Relaxed structures from a DFT study of Cl substituting for Si at the (211) twin boundary in C11b MoSi2

They can include metastable forms and reference structures, such as a clean host or a free molecule. Learned potentials proposed many of the starting structures, and made any amorphous part.

A periodic cell (ClMo54Si107), relaxed in r2SCAN with the first 27 atoms held:
162
Lattice="9.3072 3.9741 0 -2.8638 7.9482 0 0 0 25.7905" pbc="T T T"
Si 2.416 1.408 0
Mo 4.375 2.888 0
Si -0.39 4.099 0
Si 6.769 4.099 0
Si 4.564 5.382 0
Mo -0.637 6.862 0
Mo 6.523 6.862 0
Si 1.757 8.073 0
Si 6.712 9.357 0
Si 1.405 5.664 1.226
Si 8.564 5.664 1.226
Si 3.553 9.638 1.226
Mo 1.447 3.079 1.564
Mo 3.594 7.053 1.564
Mo 5.742 11.027 1.564
Si 3.587 4.451 1.991
Si -1.425 8.425 1.991
Si 5.735 8.425 1.991
Si 3.587 4.451 23.8
Si -1.425 8.425 23.8
Si 5.735 8.425 23.8
Mo 1.447 3.079 24.226
Mo 3.594 7.053 24.226
Mo 5.742 11.027 24.226
Si 1.405 5.664 24.564
Si 8.564 5.664 24.564
Si 3.553 9.638 24.564
Si 3.623 1.921 2.442
Si -1.387 5.896 2.44
Si 5.771 5.895 2.44
Mo 5.732 3.325 2.937
Mo 0.721 7.3 2.937
Mo 7.881 7.3 2.936
Si 0.708 4.718 3.422
Si 7.867 4.718 3.419
Si 2.855 8.69 3.423
Si 0.742 2.188 3.845
Si 2.888 6.161 3.848
Si 5.037 10.135 3.844
Mo 2.886 3.582 4.326
Mo -2.123 7.558 4.325
Mo 5.033 7.557 4.319
Si 5.03 4.992 4.824
Si 0.02 8.968 4.826
Si 7.179 8.968 4.819
Si 5.047 2.454 5.245
Si 0.038 6.432 5.25
Si 7.195 6.43 5.246
Mo 0.035 3.852 5.741
Mo 7.194 3.852 5.732
Mo 2.175 7.822 5.742
Si 0.034 1.273 6.21
Si 2.174 5.252 6.219
Si 4.324 9.22 6.218
Si 2.185 2.712 6.676
Si 4.336 6.685 6.662
Si 6.486 10.66 6.667
Mo 4.325 4.112 7.14
Mo -0.675 8.086 7.144
Mo 6.485 8.079 7.124
Si -0.675 5.506 7.631
Si 6.48 5.507 7.631
Si 1.469 9.478 7.646
Si 6.502 2.97 8.034
Si -0.669 2.961 8.056
Si 1.505 6.95 8.1
Mo 3.657 8.383 8.501
Mo 1.474 4.37 8.557
Mo 8.646 4.382 8.551
Si 1.485 1.801 9.049
Si 3.633 5.751 9.02
Si 5.78 9.75 9.016
Si 3.641 3.251 9.505
Si -1.371 7.215 9.462
Si 5.756 7.205 9.456
Mo -1.384 4.622 9.913
Mo 5.795 4.622 9.919
Mo 0.778 8.605 9.967
Si 2.927 10.058 10.337
Si 0.64 5.975 10.421
Si 7.882 6.028 10.424
Si 0.76 3.498 10.913
Si 7.933 3.486 10.907
Mo 0.747 0.893 11.316
Cl 2.827 7.478 11.27
Mo 5.138 8.829 11.3
Mo 2.881 4.859 11.386
Si -2.094 6.239 11.648
Si 2.926 2.322 11.681
Si 5.28 6.243 11.696
Si 3.995 10.454 12.822
Si -0.267 2.542 12.86
Mo -0.139 5.025 12.909
Mo 7.121 5.015 12.913
Si -0.406 7.837 12.915
Si 4.681 3.826 13.045
Si 6.835 7.793 13.019
Si 1.673 6.546 13.102
Mo 1.948 9.058 13.061
Si -2.198 6.239 14.123
Si 4.923 6.251 14.068
Si 2.808 2.273 14.166
Mo 0.65 0.879 14.471
Mo 2.777 4.859 14.499
Mo 4.934 8.829 14.479
Si 0.642 3.47 14.908
Si 7.805 3.463 14.881
Si 2.817 7.47 14.957
Si 7.78 6.005 15.331
Si 2.767 10.004 15.332
Si 0.615 6 15.411
Mo -1.484 4.606 15.835
Mo 5.674 4.617 15.833
Mo 0.662 8.585 15.879
Si 3.548 3.221 16.35
Si -1.468 7.194 16.328
Si 5.691 7.186 16.317
Si 1.372 1.773 16.761
Si 3.525 5.748 16.767
Si 5.666 9.723 16.751
Mo 1.377 4.352 17.249
Mo 8.541 4.354 17.232
Mo 3.534 8.332 17.252
Si -0.759 2.944 17.729
Si 6.402 2.951 17.724
Si 1.394 6.922 17.747
Si -0.77 5.483 18.164
Si 6.395 5.486 18.154
Si 1.385 9.46 18.167
Mo 4.256 4.094 18.659
Mo -0.761 8.064 18.661
Mo 6.403 8.066 18.65
Si 2.113 2.695 19.125
Si 4.263 6.674 19.121
Si 6.406 10.647 19.116
Si -0.037 1.257 19.583
Si 2.113 5.231 19.59
Si 4.262 9.209 19.587
Mo -0.029 3.836 20.049
Mo 7.131 3.839 20.046
Mo 2.12 7.812 20.053
Si 4.994 2.444 20.547
Si -0.02 6.417 20.547
Si 7.14 6.418 20.543
Si 4.983 4.985 20.97
Si -0.03 8.957 20.97
Si 7.129 8.958 20.966
Mo 2.845 3.574 21.466
Mo -2.168 7.548 21.465
Mo 4.993 7.549 21.465
Si 0.706 2.18 21.95
Si 5.003 10.129 21.95
Si 2.855 6.154 21.951
Si 0.677 4.709 22.372
Si 7.837 4.71 22.371
Si 2.826 8.684 22.373
Mo 5.707 3.317 22.85
Mo 0.695 7.291 22.85
Mo 7.854 7.291 22.849
Si 3.606 1.917 23.35
Si -1.406 5.891 23.348
Si 5.754 5.891 23.349

A slab (ClMo54Si107), relaxed in r2SCAN with the first 27 atoms held:
162
Lattice="9.3072 3.9741 0 -2.8638 7.9482 0 0 0 37.88" pbc="T T F"
Si 3.594 4.459 16.245
Si -1.418 8.433 16.245
Si 5.742 8.433 16.245
Mo 1.453 3.088 16.674
Mo 3.601 7.062 16.674
Mo 5.749 11.036 16.674
Si 1.408 5.668 17.004
Si 8.568 5.668 17.004
Si 3.556 9.642 17.004
Si 2.414 1.414 18.241
Mo 4.373 2.893 18.238
Si -0.395 4.103 18.222
Si 6.764 4.103 18.222
Si 4.562 5.388 18.241
Mo -0.639 6.867 18.238
Mo 6.521 6.867 18.238
Si 1.752 8.077 18.222
Si 6.71 9.362 18.241
Si 1.387 5.667 19.472
Si 8.547 5.667 19.472
Si 3.535 9.641 19.472
Mo 1.431 3.083 19.799
Mo 3.579 7.056 19.799
Mo 5.727 11.031 19.799
Si 3.576 4.454 20.228
Si -1.435 8.428 20.228
Si 5.724 8.428 20.228
Si 2.682 2.359 6.499
Si 4.83 6.333 6.499
Si 6.978 10.307 6.499
Mo 0.69 0.853 6.985
Mo 2.837 4.827 6.985
Mo 4.985 8.801 6.985
Si 0.677 3.493 7.381
Si 7.837 3.493 7.381
Si 2.825 7.467 7.381
Si 0.742 5.977 7.826
Si 7.902 5.977 7.826
Si 2.89 9.951 7.826
Mo -1.429 4.636 8.299
Mo 5.73 4.636 8.299
Mo 0.719 8.61 8.299
Si 3.606 3.22 8.677
Si -1.406 7.194 8.677
Si 5.753 7.194 8.677
Si 1.425 1.799 9.206
Si 3.573 5.773 9.206
Si 5.721 9.747 9.206
Mo 1.433 4.366 9.72
Mo 8.592 4.366 9.72
Mo 3.581 8.34 9.72
Si -0.712 2.966 10.149
Si 6.448 2.966 10.149
Si 1.436 6.94 10.149
Si -0.714 5.508 10.583
Si 6.445 5.508 10.583
Si 1.434 9.482 10.583
Mo 4.307 4.11 11.089
Mo -0.704 8.084 11.089
Mo 6.455 8.084 11.089
Si 2.161 2.711 11.556
Si 4.309 6.685 11.556
Si 6.457 10.659 11.556
Si 0.008 1.279 12.023
Si 2.155 5.253 12.023
Si 4.303 9.227 12.023
Mo 0.008 3.852 12.5
Mo 7.167 3.852 12.5
Mo 2.156 7.826 12.5
Si 5.029 2.457 12.98
Si 0.018 6.431 12.98
Si 7.177 6.431 12.98
Si 5.014 4.998 13.399
Si 0.003 8.972 13.399
Si 7.162 8.972 13.399
Mo 2.876 3.588 13.909
Mo -2.136 7.562 13.909
Mo 5.024 7.562 13.909
Si 0.733 2.193 14.389
Si 2.881 6.167 14.389
Si 5.029 10.141 14.389
Si 0.699 4.724 14.807
Si 7.859 4.723 14.807
Si 2.847 8.698 14.807
Mo 5.726 3.331 15.302
Mo 0.715 7.305 15.302
Mo 7.874 7.305 15.302
Si 3.62 1.927 15.788
Si -1.392 5.901 15.788
Si 5.768 5.901 15.788
Si 3.603 1.925 20.686
Si -1.409 5.898 20.686
Si 5.75 5.898 20.687
Mo 5.708 3.325 21.182
Mo 0.697 7.3 21.182
Mo 7.855 7.3 21.182
Si 0.68 4.717 21.666
Si 7.839 4.717 21.666
Si 2.829 8.691 21.668
Si 0.713 2.187 22.085
Si 2.861 6.161 22.086
Si 5.009 10.135 22.086
Mo 2.853 3.583 22.563
Mo -2.158 7.556 22.562
Mo 5.001 7.556 22.563
Si 4.992 4.995 23.074
Si -0.018 8.969 23.072
Si 7.14 8.97 23.072
Si 5.01 2.454 23.49
Si -0.001 6.428 23.49
Si 7.158 6.428 23.49
Mo -0.007 3.849 23.987
Mo 7.151 3.848 23.986
Mo 2.141 7.823 23.99
Si -0.011 1.27 24.459
Si 2.137 5.246 24.462
Si 4.284 9.217 24.463
Si 2.136 2.708 24.926
Si 4.283 6.681 24.929
Si 6.432 10.655 24.927
Mo 4.281 4.104 25.377
Mo -0.731 8.078 25.37
Mo 6.428 8.078 25.376
Si -0.723 5.506 25.855
Si 6.433 5.505 25.854
Si 1.421 9.477 25.857
Si -0.725 2.96 26.325
Si 6.434 2.959 26.324
Si 1.421 6.933 26.339
Mo 1.426 4.363 26.802
Mo 8.58 4.361 26.791
Mo 3.569 8.329 26.808
Si 1.416 1.78 27.294
Si 3.555 5.762 27.307
Si 5.707 9.735 27.302
Si -1.442 7.187 27.732
Si 5.71 7.194 27.739
Si 3.555 3.218 27.75
Mo -1.45 4.621 28.157
Mo 5.707 4.617 28.159
Mo 0.688 8.59 28.155
Si 0.701 6.043 28.711
Si 7.843 6.024 28.68
Si 2.83 9.984 28.666
Si 0.704 3.46 29.163
Si 7.889 3.477 29.201
Si 2.857 7.44 29.254
Mo 0.697 0.91 29.572
Mo 2.859 4.852 29.596
Mo 5.019 8.872 29.598
Si 5.029 6.237 30.042
Si 2.871 2.242 30.053
Si -2.115 6.249 30.068
Si 4.979 3.683 30.447
Si -0.02 7.743 30.543
Si 7.129 7.751 30.498
Mo -0.014 5.066 30.899
Mo 7.09 5.084 30.91
Mo 2.124 9.115 30.889
Si -0.218 2.562 31.329
Si 4.178 10.546 31.374
Cl 2.148 5.193 32.075

A slab (ClMo54Si107), relaxed in r2SCAN with the first 27 atoms held:
162
Lattice="9.3072 3.9741 0 -2.8638 7.9482 0 0 0 37.88" pbc="T T F"
Si 3.594 4.459 16.245
Si -1.418 8.433 16.245
Si 5.742 8.433 16.245
Mo 1.453 3.088 16.674
Mo 3.601 7.062 16.674
Mo 5.749 11.036 16.674
Si 1.408 5.668 17.004
Si 8.568 5.668 17.004
Si 3.556 9.642 17.004
Si 2.414 1.414 18.241
Mo 4.373 2.893 18.238
Si -0.395 4.103 18.222
Si 6.764 4.103 18.222
Si 4.562 5.388 18.241
Mo -0.639 6.867 18.238
Mo 6.521 6.867 18.238
Si 1.752 8.077 18.222
Si 6.71 9.362 18.241
Si 1.387 5.667 19.472
Si 8.547 5.667 19.472
Si 3.535 9.641 19.472
Mo 1.431 3.083 19.799
Mo 3.579 7.056 19.799
Mo 5.727 11.031 19.799
Si 3.576 4.454 20.228
Si -1.435 8.428 20.228
Si 5.724 8.428 20.228
Si 2.682 2.358 6.5
Si 4.83 6.332 6.5
Si 6.978 10.306 6.5
Mo 0.689 0.852 6.986
Mo 2.837 4.826 6.986
Mo 4.985 8.8 6.986
Si 0.677 3.492 7.382
Si 7.837 3.492 7.382
Si 2.825 7.466 7.382
Si 0.742 5.976 7.827
Si 7.902 5.976 7.827
Si 2.89 9.95 7.827
Mo -1.43 4.635 8.3
Mo 5.73 4.635 8.3
Mo 0.718 8.609 8.3
Si 3.605 3.22 8.678
Si -1.406 7.194 8.678
Si 5.753 7.194 8.678
Si 1.425 1.798 9.207
Si 3.573 5.772 9.207
Si 5.721 9.746 9.207
Mo 1.433 4.366 9.72
Mo 8.592 4.365 9.72
Mo 3.581 8.34 9.72
Si -0.712 2.965 10.15
Si 6.448 2.965 10.15
Si 1.436 6.939 10.15
Si -0.714 5.507 10.584
Si 6.445 5.507 10.584
Si 1.434 9.481 10.584
Mo 4.307 4.109 11.089
Mo -0.704 8.083 11.089
Mo 6.455 8.084 11.089
Si 2.161 2.71 11.556
Si 4.309 6.684 11.556
Si 6.457 10.658 11.556
Si 0.007 1.279 12.024
Si 2.155 5.253 12.024
Si 4.303 9.227 12.024
Mo 0.008 3.852 12.501
Mo 7.167 3.852 12.501
Mo 2.156 7.826 12.501
Si 5.029 2.456 12.981
Si 0.018 6.43 12.981
Si 7.177 6.43 12.981
Si 5.014 4.998 13.4
Si 0.003 8.972 13.4
Si 7.162 8.972 13.4
Mo 2.876 3.588 13.909
Mo -2.136 7.562 13.909
Mo 5.024 7.562 13.909
Si 0.733 2.192 14.389
Si 2.881 6.166 14.389
Si 5.029 10.141 14.389
Si 0.699 4.723 14.807
Si 7.859 4.723 14.807
Si 2.847 8.697 14.807
Mo 5.726 3.33 15.302
Mo 0.715 7.305 15.301
Mo 7.874 7.305 15.302
Si 3.62 1.927 15.788
Si -1.392 5.901 15.788
Si 5.768 5.901 15.788
Si 3.602 1.924 20.687
Si -1.409 5.898 20.686
Si 5.75 5.897 20.685
Mo 5.708 3.325 21.181
Mo 0.696 7.3 21.182
Mo 7.855 7.3 21.181
Si 0.68 4.717 21.666
Si 7.84 4.716 21.665
Si 2.827 8.69 21.665
Si 0.713 2.186 22.085
Si 2.86 6.16 22.086
Si 5.009 10.134 22.084
Mo 2.853 3.582 22.563
Mo -2.159 7.555 22.561
Mo 5.001 7.555 22.562
Si 4.992 4.992 23.071
Si -0.02 8.968 23.076
Si 7.141 8.97 23.071
Si 5.008 2.451 23.492
Si -0.003 6.428 23.492
Si 7.159 6.427 23.489
Mo -0.008 3.849 23.985
Mo 7.15 3.845 23.982
Mo 2.141 7.822 23.986
Si -0.011 1.27 24.457
Si 2.137 5.244 24.461
Si 4.286 9.216 24.45
Si 2.136 2.708 24.927
Si 4.285 6.678 24.925
Si 6.432 10.656 24.93
Mo 4.286 4.101 25.375
Mo -0.739 8.08 25.374
Mo 6.428 8.076 25.371
Si -0.731 5.512 25.862
Si 6.442 5.499 25.854
Si 1.411 9.477 25.876
Si -0.725 2.96 26.32
Si 6.44 2.952 26.316
Si 1.414 6.931 26.316
Mo 1.42 4.375 26.799
Mo 8.578 4.352 26.783
Mo 3.581 8.325 26.799
Si 1.4 1.794 27.299
Si 3.57 5.746 27.298
Si 5.715 9.727 27.306
Si 3.559 3.219 27.749
Si 5.721 7.186 27.727
Si -1.425 7.207 27.779
Mo 0.707 8.618 28.13
Mo -1.461 4.611 28.154
Mo 5.734 4.61 28.173
Si 0.652 6.028 28.7
Si 7.905 6.023 28.687
Si 2.844 9.99 28.677
Si 2.717 7.462 29.049
Si 7.888 3.445 29.198
Si 0.755 3.508 29.215
Mo 0.652 0.936 29.554
Mo 2.882 4.891 29.584
Mo 5.003 8.815 29.626
Si 2.828 2.224 30.042
Si -2.157 6.256 30.03
Si 5.2 6.206 30.057
Si 4.998 3.691 30.474
Si 7.185 7.739 30.5
Mo 7.18 5.053 30.934
Mo -0.055 5.169 30.918
Mo 2.096 9.042 30.922
Si -0.103 2.653 31.343
Si 3.296 6.896 31.25
Si 4.103 10.517 31.395
Cl 0.499 7.291 32.141

A slab (ClMo54Si107), relaxed in r2SCAN with the first 27 atoms held:
162
Lattice="9.3072 3.9741 0 -2.8638 7.9482 0 0 0 37.88" pbc="T T F"
Si 3.594 4.459 16.245
Si -1.418 8.433 16.245
Si 5.742 8.433 16.245
Mo 1.453 3.088 16.674
Mo 3.601 7.062 16.674
Mo 5.749 11.036 16.674
Si 1.408 5.668 17.004
Si 8.568 5.668 17.004
Si 3.556 9.642 17.004
Si 2.414 1.414 18.241
Mo 4.373 2.893 18.238
Si -0.395 4.103 18.222
Si 6.764 4.103 18.222
Si 4.562 5.388 18.241
Mo -0.639 6.867 18.238
Mo 6.521 6.867 18.238
Si 1.752 8.077 18.222
Si 6.71 9.362 18.241
Si 1.387 5.667 19.472
Si 8.547 5.667 19.472
Si 3.535 9.641 19.472
Mo 1.431 3.083 19.799
Mo 3.579 7.056 19.799
Mo 5.727 11.031 19.799
Si 3.576 4.454 20.228
Si -1.435 8.428 20.228
Si 5.724 8.428 20.228
Cl -1.591 7.404 4.917
Si 2.721 2.368 6.515
Si 4.821 6.324 6.484
Si 6.907 10.179 6.564
Mo 0.689 0.876 6.967
Mo 2.841 4.816 6.986
Mo 4.938 8.778 6.984
Si 7.819 3.515 7.342
Si 0.677 3.475 7.402
Si 2.811 7.445 7.394
Si 0.75 5.98 7.831
Si 7.898 5.985 7.825
Si 2.88 9.955 7.838
Mo -1.416 4.632 8.297
Mo 5.729 4.644 8.305
Mo 0.723 8.613 8.311
Si 3.607 3.223 8.695
Si -1.403 7.202 8.674
Si 5.742 7.193 8.677
Si 1.433 1.801 9.206
Si 3.573 5.77 9.211
Si 5.713 9.74 9.202
Mo 1.428 4.368 9.723
Mo 8.6 4.359 9.698
Mo 3.578 8.34 9.723
Si -0.712 2.962 10.161
Si 6.449 2.966 10.15
Si 1.435 6.939 10.157
Si -0.716 5.509 10.583
Si 6.445 5.506 10.58
Si 1.434 9.48 10.587
Mo 4.306 4.109 11.091
Mo -0.707 8.084 11.089
Mo 6.456 8.084 11.085
Si 2.162 2.711 11.562
Si 4.31 6.686 11.559
Si 6.457 10.659 11.552
Si 0.008 1.276 12.021
Si 2.155 5.253 12.028
Si 4.303 9.226 12.024
Mo 0.007 3.85 12.501
Mo 7.17 3.853 12.496
Mo 2.156 7.825 12.503
Si 5.029 2.457 12.982
Si 0.017 6.43 12.982
Si 7.177 6.43 12.98
Si 5.015 4.997 13.401
Si 0.003 8.971 13.401
Si 7.162 8.972 13.399
Mo 2.876 3.588 13.911
Mo -2.136 7.561 13.908
Mo 5.024 7.562 13.909
Si 0.733 2.193 14.389
Si 2.881 6.167 14.39
Si 5.029 10.141 14.389
Si 0.699 4.723 14.809
Si 7.859 4.723 14.807
Si 2.847 8.697 14.809
Mo 5.727 3.331 15.3
Mo 0.714 7.305 15.301
Mo 7.874 7.304 15.3
Si 3.62 1.927 15.79
Si -1.392 5.901 15.789
Si 5.768 5.901 15.79
Si 3.602 1.923 20.688
Si -1.409 5.897 20.688
Si 5.751 5.897 20.686
Mo 5.708 3.325 21.179
Mo 0.696 7.299 21.18
Mo 7.856 7.299 21.18
Si 0.68 4.717 21.668
Si 7.841 4.716 21.666
Si 2.828 8.69 21.666
Si 0.713 2.185 22.087
Si 2.861 6.159 22.087
Si 5.01 10.133 22.085
Mo 2.854 3.58 22.56
Mo -2.158 7.555 22.56
Mo 5.002 7.555 22.559
Si 4.993 4.994 23.07
Si -0.019 8.968 23.076
Si 7.142 8.97 23.074
Si 5.01 2.45 23.49
Si -0.003 6.426 23.494
Si 7.16 6.426 23.49
Mo -0.007 3.846 23.986
Mo 7.151 3.845 23.982
Mo 2.14 7.821 23.98
Si -0.011 1.269 24.463
Si 2.137 5.244 24.459
Si 4.285 9.217 24.456
Si 2.134 2.705 24.929
Si 4.286 6.679 24.925
Si 6.434 10.654 24.932
Mo 4.282 4.103 25.365
Mo -0.738 8.074 25.371
Mo 6.432 8.076 25.369
Si -0.728 5.508 25.869
Si 6.439 5.5 25.855
Si 1.418 9.474 25.866
Si -0.725 2.955 26.329
Si 6.438 2.956 26.324
Si 1.422 6.929 26.321
Mo 1.421 4.368 26.797
Mo 8.583 4.356 26.79
Mo 3.58 8.329 26.785
Si 1.414 1.778 27.307
Si 3.559 5.758 27.289
Si 5.715 9.736 27.302
Si 3.566 3.208 27.713
Si 5.718 7.181 27.726
Si -1.42 7.197 27.787
Mo 0.719 8.608 28.11
Mo -1.461 4.604 28.16
Mo 5.712 4.617 28.16
Si 0.662 6.05 28.709
Si 7.886 6.008 28.705
Si 2.818 9.993 28.676
Si 0.727 3.482 29.203
Si 7.875 3.461 29.207
Si 2.842 7.467 29.167
Mo 0.682 0.915 29.584
Mo 2.863 4.871 29.575
Mo 4.979 8.85 29.569
Si 2.854 2.229 29.997
Si -2.159 6.229 30.066
Si 5.005 6.231 30.05
Si 4.944 3.735 30.466
Si 7.074 7.696 30.478
Mo -0.072 5.082 30.918
Mo 7.087 5.063 30.926
Mo 2.038 9.038 30.905
Si 1.938 6.541 31.233
Si 4.054 10.479 31.345
Si -0.175 2.618 31.357
